Relaxed point defects in Cu2ZnSiS4 (I-4)

Each is one defect in a periodic cell, named by the atoms that it adds and removes. Nearby atoms may have rearranged, and its site needn't be the most stable one. Unless it was free, the lattice is the bulk crystal's, which may come from another functional.

Ni in place of one Cu atom (Cu11NiS24Si6Zn6, charge +1, atomic moments summing to 1.8 μB), loosely relaxed in r2SCAN:
48
Lattice="2.6315 -7.8945 -5.1763 2.6315 7.8945 -5.1763 7.8945 -2.6315 5.1763" pbc="T T T"
Ni 5.259 -0.002 -10.21
Cu 5.254 -2.597 -7.797
Zn 7.906 -0.01 -7.745
S 4.036 -3.973 -6.433
S 6.485 -1.257 -6.411
S 4.038 1.26 -6.417
Si 5.305 -5.218 -5.228
Cu 2.635 -2.628 -5.181
Cu 7.89 -2.637 -5.191
Si 5.256 0.001 -5.174
Si 10.528 -0.01 -5.148
Si 5.256 5.263 -5.148
S 4.041 -6.451 -3.967
S 11.739 -4.06 -3.963
S 9.246 -1.234 -3.951
S 6.529 1.231 -3.958
S 6.528 -4.024 -3.941
S 3.989 -1.225 -3.94
S 3.987 4.031 -3.945
Cu 2.638 -5.276 -2.61
Cu 7.891 -5.256 -2.602
Zn 5.261 -2.62 -2.584
Zn 10.496 -2.615 -2.569
Cu 2.611 -0.022 -2.584
Cu 7.882 -0.002 -2.602
Zn 5.264 2.624 -2.601
Zn 10.504 2.635 -2.594
S 9.175 -9.189 -1.202
S 6.699 -6.646 -1.239
S 3.836 -3.877 -1.242
S 9.118 -3.899 -1.237
S 6.667 -1.366 -1.235
S 1.36 -1.333 -1.199
S 9.124 1.349 -1.247
S 3.866 1.365 -1.249
S 6.662 3.89 -1.247
Cu 5.266 -5.267 -0.017
Si 7.894 -2.63 -0.01
Cu 5.256 -0.004 -0.004
Cu 10.527 -0.015 -0.004
Si 7.856 2.581 -0.045
S 9.163 -6.657 1.234
S 6.623 -3.856 1.218
S 3.905 -1.404 1.243
S 9.162 -1.411 1.228
S 6.619 1.392 1.236
Cu 5.284 -2.614 2.603
Zn 7.912 -0.001 2.576

Ni in place of one Cu atom (Cu11NiS24Si6Zn6, atomic moments summing to 1 μB), relaxed in r2SCAN:
48
Lattice="2.6315 -7.8945 -5.1763 2.6315 7.8945 -5.1763 7.8945 -2.6315 5.1763" pbc="T T T"
Cu 5.243 -2.604 -7.801
S 4.042 -3.983 -6.423
S 6.481 -1.259 -6.421
S 4.036 1.261 -6.423
Si 5.272 -5.249 -5.196
Cu 2.634 -2.631 -5.17
Cu 7.896 -2.628 -5.189
Si 5.256 0 -5.185
Si 10.508 0.017 -5.166
Cu 2.632 2.619 -5.174
Si 5.277 5.245 -5.165
S 3.992 -6.495 -4.002
S 11.788 -4.022 -4.003
S 6.52 1.227 -3.952
S 6.525 -4.025 -3.95
S 3.994 -1.222 -3.941
S 9.249 -1.224 -3.946
S 3.997 4.03 -3.944
Zn 5.246 -7.89 -2.607
Cu 2.646 -5.276 -2.619
Cu 7.891 -5.253 -2.596
Zn 5.259 -2.629 -2.587
Zn 10.53 -2.638 -2.608
Cu 2.612 -0.017 -2.57
Cu 7.882 -0.001 -2.594
Zn 5.258 2.626 -2.594
Zn 10.53 2.64 -2.556
S 9.133 -9.15 -1.18
S 6.659 -6.63 -1.246
S 3.861 -3.904 -1.239
S 9.126 -3.891 -1.24
S 1.402 -1.367 -1.178
S 6.666 -1.374 -1.229
S 3.862 1.369 -1.239
S 9.116 1.356 -1.238
S 6.666 3.884 -1.244
Ni 10.523 -10.523 0
Cu 5.273 -5.26 0.013
Si 7.896 -2.636 -0.001
Cu 5.258 -0.004 0.009
Si 7.882 2.612 -0.013
S 9.149 -6.654 1.242
S 6.638 -3.857 1.243
S 3.904 -1.414 1.247
S 9.154 -1.409 1.238
S 6.626 1.398 1.24
Cu 5.286 -2.611 2.615
Zn 7.893 -0.005 2.605

Ni in place of one Cu atom (Cu11NiS24Si6Zn6, charge +3, atomic moments summing to 3.6 μB), relaxed in r2SCAN:
48
Lattice="2.6315 -7.8945 -5.1763 2.6315 7.8945 -5.1763 7.8945 -2.6315 5.1763" pbc="T T T"
Cu 5.268 -2.616 -7.753
Ni 5.202 2.556 -7.765
Zn 7.916 -0.014 -7.738
S 4.042 -3.993 -6.424
S 6.496 -1.268 -6.389
S 4.015 1.245 -6.366
Si 5.274 -5.231 -5.182
Cu 2.643 -2.631 -5.199
Cu 7.912 -2.638 -5.17
Si 5.227 5.254 -5.18
Cu 2.646 -7.882 -5.149
Si 5.285 -0.008 -5.137
S 4.003 -6.469 -3.927
S 6.539 -4.02 -3.943
S 11.8 -4.028 -3.933
S 3.997 -1.229 -3.942
S 9.276 -1.205 -3.946
S 6.542 1.239 -3.93
S 3.985 4.025 -3.94
Cu 7.902 -5.271 -2.617
Zn 5.257 -2.634 -2.591
Zn 10.505 -2.647 -2.601
Cu 2.638 0.016 -2.585
Cu 7.897 0.004 -2.576
Zn 5.272 2.633 -2.575
S 3.814 -3.93 -1.278
S 9.133 -9.171 -1.238
S 6.691 -6.617 -1.232
S 9.121 -3.911 -1.239
S 6.668 -1.377 -1.237
S 1.397 -1.347 -1.231
S 3.851 1.369 -1.215
S 9.134 1.369 -1.239
S 6.683 3.909 -1.232
Si 7.915 -7.901 -0.016
Cu 5.236 -5.253 -0.031
Si 7.892 -2.65 -0.011
Cu 5.254 -0.01 -0.009
Cu 10.498 -0.012 0.01
Si 7.915 2.637 -0.001
S 9.21 -6.653 1.223
S 6.613 -3.877 1.208
S 3.889 -1.417 1.209
S 9.156 -1.417 1.229
S 6.635 1.401 1.207
Zn 7.89 -5.248 2.588
Cu 5.257 -2.628 2.57
Zn 7.891 -0.008 2.578

Ni in place of one Cu atom (Cu11NiS24Si6Zn6, charge +2, atomic moments summing to 2.7 μB), relaxed in r2SCAN:
48
Lattice="2.6315 -7.8945 -5.1763 2.6315 7.8945 -5.1763 7.8945 -2.6315 5.1763" pbc="T T T"
Cu 5.28 0.009 -10.315
Cu 5.25 -2.629 -7.764
Ni 5.241 2.596 -7.8
Zn 7.937 -0.023 -7.733
S 4.027 -3.997 -6.413
S 6.499 -1.269 -6.412
S 4.063 1.282 -6.399
Si 5.287 -5.238 -5.196
Cu 7.898 -2.641 -5.18
Si 10.532 -0.034 -5.187
Cu 2.636 2.609 -5.186
Si 5.225 5.267 -5.152
Si 5.306 -0.014 -5.149
S 3.99 -1.22 -3.954
S 4.022 -6.484 -3.923
S 6.53 -4.029 -3.934
S 11.789 -4.034 -3.941
S 9.26 -1.225 -3.944
S 6.538 1.242 -3.93
S 3.983 4.024 -3.931
Cu 7.904 -5.262 -2.606
Zn 5.256 -2.635 -2.594
Zn 10.52 -2.629 -2.595
Cu 2.625 -0.001 -2.605
Cu 7.895 0.005 -2.589
Zn 5.264 2.631 -2.562
Zn 10.502 2.659 -2.565
S 3.8 -3.93 -1.264
S 6.662 -1.377 -1.251
S 9.144 -9.169 -1.238
S 6.693 -6.618 -1.216
S 9.131 -3.899 -1.239
S 1.402 -1.345 -1.224
S 3.85 1.357 -1.23
S 9.125 1.366 -1.232
S 6.674 3.9 -1.235
Cu 10.504 -5.276 -0.001
Cu 5.232 -5.243 -0.023
Si 7.892 -2.632 -0.016
Cu 5.266 -0.013 -0.012
Si 7.887 2.629 0
S 9.17 -6.655 1.246
S 6.622 -3.863 1.209
S 3.906 -1.417 1.219
S 9.164 -1.408 1.22
S 6.626 1.396 1.221
Cu 5.271 -2.637 2.578
Zn 7.894 0.002 2.573

Ni in place of one Cu atom (Cu23NiS48Si12Zn12, charge -1), relaxed in r2SCAN:
96
Lattice="-7.8945 -7.8945 -5.1763 7.8945 -7.8945 -5.1763 5.263 -5.263 10.3525" pbc="T T T"
S 1.3 -14.438 -9.174
Cu 0.016 -13.175 -7.788
S -1.227 -14.523 -6.406
S 1.221 -11.79 -6.413
Si 0 -15.786 -5.18
Cu -2.636 -13.151 -5.184
Cu 2.634 -13.15 -5.175
Si -5.292 -10.49 -5.2
Si 0 -10.525 -5.181
Si 5.294 -10.496 -5.156
Cu -2.64 -7.892 -5.174
Cu 2.636 -7.892 -5.174
S 6.591 -9.244 -4
S 4.006 -17.023 -3.941
S 1.264 -14.559 -3.943
S -1.263 -11.75 -3.944
S 4.008 -11.749 -3.943
S -4.013 -9.292 -3.941
S 1.26 -9.298 -3.943
S -1.262 -6.49 -3.945
S 4.01 -6.494 -3.944
Cu 2.634 -15.793 -2.591
Zn -0.002 -13.161 -2.588
Zn 5.265 -13.15 -2.591
Cu -2.64 -10.522 -2.596
Cu 2.636 -10.526 -2.589
Cu 7.877 -10.504 -2.614
Zn -5.308 -7.867 -2.627
Zn -0.002 -7.894 -2.585
Zn 5.308 -7.913 -2.631
Cu -2.632 -5.261 -2.583
Cu 2.635 -5.266 -2.599
S 1.409 -17.162 -1.234
S 3.86 -14.417 -1.235
S -3.861 -11.895 -1.234
S 1.402 -11.893 -1.233
S 6.672 -11.888 -1.236
S -1.41 -9.155 -1.235
S 9.116 -9.156 -1.231
S 3.865 -9.146 -1.242
S -3.868 -6.635 -1.238
S 1.404 -6.629 -1.232
S -1.404 -3.885 -1.237
S 3.846 -3.891 -1.234
Cu 5.263 -15.793 0
Si 2.629 -13.16 0.001
Si 7.894 -13.154 -0.001
Cu -0.005 -10.523 0.003
Cu 5.259 -10.522 -0.004
Cu 10.522 -10.521 0.001
Si -2.643 -7.891 -0.001
Si 2.635 -7.894 -0.006
Cu -0.005 -5.253 -0.001
S 3.894 -17.198 1.229
S 1.368 -14.383 1.234
S 6.636 -14.388 1.232
S -1.373 -11.928 1.23
S 3.891 -11.928 1.232
S 9.158 -11.934 1.235
S 1.372 -9.121 1.231
S 6.634 -9.125 1.232
S -1.371 -6.668 1.23
S 3.891 -6.664 1.232
S 1.367 -3.853 1.228
Zn 2.626 -15.811 2.583
Zn 7.908 -15.791 2.597
Cu -0.025 -13.175 2.601
Cu 5.262 -13.161 2.586
Cu 10.543 -13.144 2.604
Zn -2.659 -10.562 2.626
Zn 2.614 -10.538 2.601
Zn 7.902 -10.525 2.592
Cu -0.004 -7.9 2.591
Cu 5.261 -7.898 2.585
Zn 2.622 -5.254 2.584
S 4.028 -14.529 3.941
S 9.301 -14.523 3.946
S 1.213 -11.794 3.946
S 6.487 -11.788 3.943
S -1.233 -9.27 3.94
S 4.029 -9.265 3.942
S 1.226 -6.527 3.942
S 6.488 -6.528 3.941
S -1.282 -14.461 3.992
S 11.802 -11.854 3.991
Si -0.036 -10.551 5.199
Si 10.554 -10.558 5.154
Si 5.264 -10.52 5.179
Cu 2.626 -7.897 5.188
Cu 7.898 -7.898 5.175
Si 5.262 -5.262 5.181
S 1.254 -9.306 6.412
S 6.52 -9.294 6.41
S 4.003 -6.491 6.406
Zn 5.287 -7.861 7.804
Ni 5.262 -5.263 10.349
